Relaxed point defects in RaPd6Ga4 (P-6m2)

Each is one defect in a periodic cell, named by the atoms that it adds and removes. Nearby atoms may have rearranged, and its site needn't be the most stable one. Unless it was free, the lattice is the bulk crystal's, which may come from another functional.

One Ga vacancy (Ga23Pd36Ra6), relaxed in r2SCAN:
65
Lattice="3.7128 -6.4307 8.0426 -7.4255 0 8.0426 -3.7128 -6.4307 -8.0426" pbc="T T T"
Ra -3.655 -6.398 -4.042
Ga -6.057 -5.064 -2.076
Ga -3.72 -9.039 -1.959
Pd -5.996 -7.733 -2.017
Pd -3.717 -3.783 -2.03
Pd -1.469 -7.747 -1.913
Ga -1.463 -5.119 -1.924
Pd -7.453 -6.028 -0.083
Pd -2.216 -9.864 0.005
Ra -11.077 -6.403 0.028
Pd -0.009 -6.023 0.044
Pd -1.488 -3.412 0.028
Ra -3.976 -6.272 0.137
Ga -2.313 -11.517 1.994
Pd 0.036 -10.237 2.01
Ga -3.685 -9.08 1.986
Pd -6.007 -7.901 2.013
Pd -8.807 -7.762 2.021
Pd -1.438 -7.744 2.011
Ga -8.552 -5.163 2.018
Ga -1.405 -5.13 2.035
Pd -3.586 -3.708 2.008
Ga 0.006 -2.674 2.034
Pd -2.255 -1.264 2.001
Ra -3.982 -6.282 3.884
Pd -3.719 -12.44 3.994
Pd -5.215 -9.867 3.993
Pd -2.214 -9.842 3.977
Ga 0.031 -8.581 3.998
Pd 0.009 -6.01 4.016
Pd -8.881 -3.462 3.987
Pd -1.472 -3.407 4.041
Pd 1.484 -3.423 4.049
Ga -3.704 -2.137 4.039
Ga -7.452 -8.578 4.07
Pd -7.478 -6.038 4.138
Pd -5.932 -3.392 4.105
Ga -3.724 -9.035 5.945
Pd -1.451 -7.716 5.935
Ga -5.123 -11.491 6.006
Pd -7.43 -10.229 6.043
Pd 1.431 -7.743 6.021
Ga -1.457 -5.12 5.981
Ga 1.403 -5.097 6.032
Pd -3.726 -3.802 6.039
Pd -5.154 -1.311 6.032
Pd -6.008 -7.751 6.051
Ga -6.068 -5.084 6.097
Ga -7.461 -2.679 6.058
Pd -2.223 -9.797 7.926
Ga -0.01 -8.55 7.994
Pd -0.006 -6.005 8.015
Pd -1.499 -3.453 8.023
Ga -3.714 -2.155 8.025
Pd -5.155 -9.87 8.077
Ga -7.404 -8.598 8.066
Ra -3.712 -6.497 8.063
Pd -5.937 -3.421 8.07
Ga -3.517 -9.304 10.046
Pd -1.394 -7.784 10.043
Ga -1.394 -5.099 10.03
Pd -5.967 -7.774 10.054
Ga -6.034 -5.1 10.07
Pd -3.746 -3.845 10.063
Ra -3.706 -6.497 12.035
